Relaxed structures from a DFT study of SiH2I2 adsorbed on bare C54-TiSi2(001)

They can include metastable forms and reference structures, such as a clean host or a free molecule. Learned potentials proposed many of the starting structures, and made any amorphous part.

A slab (2 H, 2 I, 65 Si and 32 Ti atoms), relaxed in optB88-vdW with the first 48 atoms held:
101
Lattice="12.6778 0 0 -1.7814 12.6219 0 0 0 27.2808" pbc="T T F"
Si 5.014 0.257 5.052
Ti 2.265 0.789 5.052
Si 12.195 1.321 5.052
Si 9.545 1.835 5.052
Ti 6.797 2.366 5.052
Si 4.05 2.899 5.052
Si 1.398 3.412 5.052
Ti 11.329 3.945 5.052
Si 8.581 4.476 5.052
Si 5.93 4.99 5.052
Ti 3.183 5.522 5.052
Si 0.434 6.054 5.052
Si 10.462 6.568 5.052
Ti 7.714 7.1 5.052
Si 4.966 7.632 5.052
Si 2.316 8.146 5.052
Ti -0.433 8.677 5.052
Si 9.498 9.21 5.052
Si 6.847 9.723 5.052
Ti 4.099 10.256 5.052
Si 1.351 10.787 5.052
Si -1.299 11.3 5.052
Ti 8.631 11.833 5.052
Si 5.883 12.365 5.052
Ti 0 0 7.201
Si 9.93 0.532 7.201
Si 7.279 1.046 7.201
Ti 4.532 1.578 7.201
Si 1.783 2.11 7.201
Si 11.811 2.623 7.201
Ti 9.063 3.156 7.201
Si 6.315 3.688 7.201
Si 3.665 4.201 7.201
Ti 0.916 4.733 7.201
Si 10.847 5.265 7.201
Si 8.196 5.779 7.201
Ti 5.448 6.311 7.201
Si 2.701 6.843 7.201
Si 0.049 7.357 7.201
Ti 9.98 7.889 7.201
Si 7.231 8.421 7.201
Si 4.581 8.934 7.201
Ti 1.834 9.466 7.201
Si -0.914 9.999 7.201
Si 9.113 10.512 7.201
Ti 6.364 11.045 7.201
Si 3.617 11.576 7.201
Si 0.966 12.089 7.201
Si 3.626 0.51 9.345
Si 8.131 2.124 9.342
Si 1.834 5.803 9.345
Si 6.368 7.361 9.338
Ti 3.632 7.901 9.325
Si 10.907 8.938 9.333
Si 5.437 9.985 9.348
Ti 0.035 11.035 9.319
Si 0.934 0.988 9.428
Ti 10.872 1.564 9.446
Si 5.428 2.656 9.381
Ti 2.716 3.164 9.449
Si 0 3.662 9.363
Si 9.996 4.191 9.381
Ti 7.25 4.736 9.42
Si 4.505 5.303 9.41
Ti -0.885 6.313 9.398
Si 9.06 6.828 9.371
Si 0.897 8.463 9.377
Ti 8.182 9.465 9.385
Si 2.779 10.474 9.38
Si 9.974 11.587 9.351
Si 7.294 12.087 9.357
Ti 4.554 12.614 9.401
Ti 10.388 10.242 11.45
Ti 8.539 0.785 11.463
Si 5.784 1.466 11.479
Si 3.19 1.597 11.487
Si 7.803 3.284 11.466
Si 2.157 4.689 11.489
Si -0.445 4.822 11.451
Si 6.691 6.192 11.454
Si 4.051 6.675 11.547
Ti 1.338 7.145 11.483
Si 11.283 7.787 11.455
Si 8.695 8.035 11.477
Ti 5.93 8.667 11.483
Si 3.192 9.133 11.545
Si 0.496 9.815 11.535
Si 7.664 10.901 11.502
Si 5.092 11.147 11.486
Ti 2.361 11.808 11.484
Ti 0.501 2.366 11.553
Ti 4.95 3.98 11.624
Ti 9.543 5.505 11.604
Si -0.468 12.189 11.566
Si 11.264 0.158 11.663
Si 10.36 2.893 11.651
Si 11.326 1.698 13.399
H 0.179 2.221 13.481
I 4.97 4.012 14.282
I 9.543 5.399 14.273
H 11.081 1.572 14.868

A slab (64 Si and 32 Ti atoms), relaxed in vdW-DF2 with the first 48 atoms held:
96
Lattice="12.8861 0 0 -1.8106 12.8293 0 0 0 27.729" pbc="T T F"
Si 5.096 0.261 5.135
Ti 2.303 0.802 5.135
Si 12.396 1.342 5.135
Si 9.702 1.865 5.135
Ti 6.909 2.405 5.135
Si 4.116 2.946 5.135
Si 1.421 3.468 5.135
Ti 11.515 4.009 5.135
Si 8.722 4.55 5.135
Si 6.028 5.072 5.135
Ti 3.235 5.613 5.135
Si 0.442 6.154 5.135
Si 10.634 6.676 5.135
Ti 7.841 7.217 5.135
Si 5.048 7.757 5.135
Si 2.354 8.28 5.135
Ti -0.44 8.82 5.135
Si 9.654 9.361 5.135
Si 6.959 9.883 5.135
Ti 4.166 10.424 5.135
Si 1.373 10.964 5.135
Si -1.321 11.486 5.135
Ti 8.773 12.027 5.135
Si 5.979 12.568 5.135
Ti 0 0 7.319
Si 10.093 0.541 7.319
Si 7.399 1.063 7.319
Ti 4.606 1.604 7.319
Si 1.813 2.144 7.319
Si 12.005 2.666 7.319
Ti 9.212 3.207 7.319
Si 6.419 3.749 7.319
Si 3.725 4.27 7.319
Ti 0.931 4.811 7.319
Si 11.025 5.352 7.319
Si 8.331 5.873 7.319
Ti 5.538 6.415 7.319
Si 2.745 6.956 7.319
Si 0.05 7.478 7.319
Ti 10.144 8.019 7.319
Si 7.35 8.559 7.319
Si 4.656 9.081 7.319
Ti 1.864 9.622 7.319
Si -0.929 10.163 7.319
Si 9.262 10.685 7.319
Ti 6.469 11.226 7.319
Si 3.677 11.766 7.319
Si 0.982 12.288 7.319
Si 0.853 1.115 9.44
Si 1.009 8.507 9.44
Si 3.776 0.509 9.49
Si 8.389 2.096 9.455
Si 5.433 2.701 9.495
Si -0.065 3.836 9.483
Si 10.137 4.223 9.538
Ti 7.375 4.811 9.511
Si 4.613 5.399 9.538
Si 1.929 5.787 9.482
Si 9.316 6.921 9.494
Si 6.36 7.527 9.456
Si 10.975 9.112 9.491
Si 5.45 10.24 9.507
Si 2.801 10.646 9.534
Ti 0.026 11.226 9.528
Si 10.138 11.804 9.534
Si 7.489 12.211 9.507
Ti 6.45 0.032 9.581
Ti 11.072 1.594 9.587
Ti 2.768 3.176 9.577
Ti -0.905 6.446 9.576
Ti 3.677 8.029 9.587
Ti 8.3 9.59 9.581
Si 2.07 0.443 11.441
Si 7.113 2.762 11.396
Si 7.637 6.861 11.396
Si -0.2 9.186 11.446
Ti 8.816 0.742 11.607
Ti 0.392 2.479 11.581
Ti 4.875 3.982 11.636
Ti 9.874 5.641 11.635
Ti 1.472 7.143 11.58
Ti 5.935 8.881 11.607
Ti 10.416 10.358 11.634
Ti 2.525 12.093 11.634
Si 12.165 0.119 11.744
Si 10.2 3.03 11.715
Si 2.167 4.659 11.719
Si -0.303 4.964 11.72
Si 4.55 6.593 11.714
Si 2.583 9.503 11.746
Si 7.709 11.087 11.747
Si 5.235 11.367 11.748
Si 6.342 0.675 12.515
Si 2.889 2.534 12.51
Si 11.86 7.092 12.505
Si 8.408 8.948 12.515
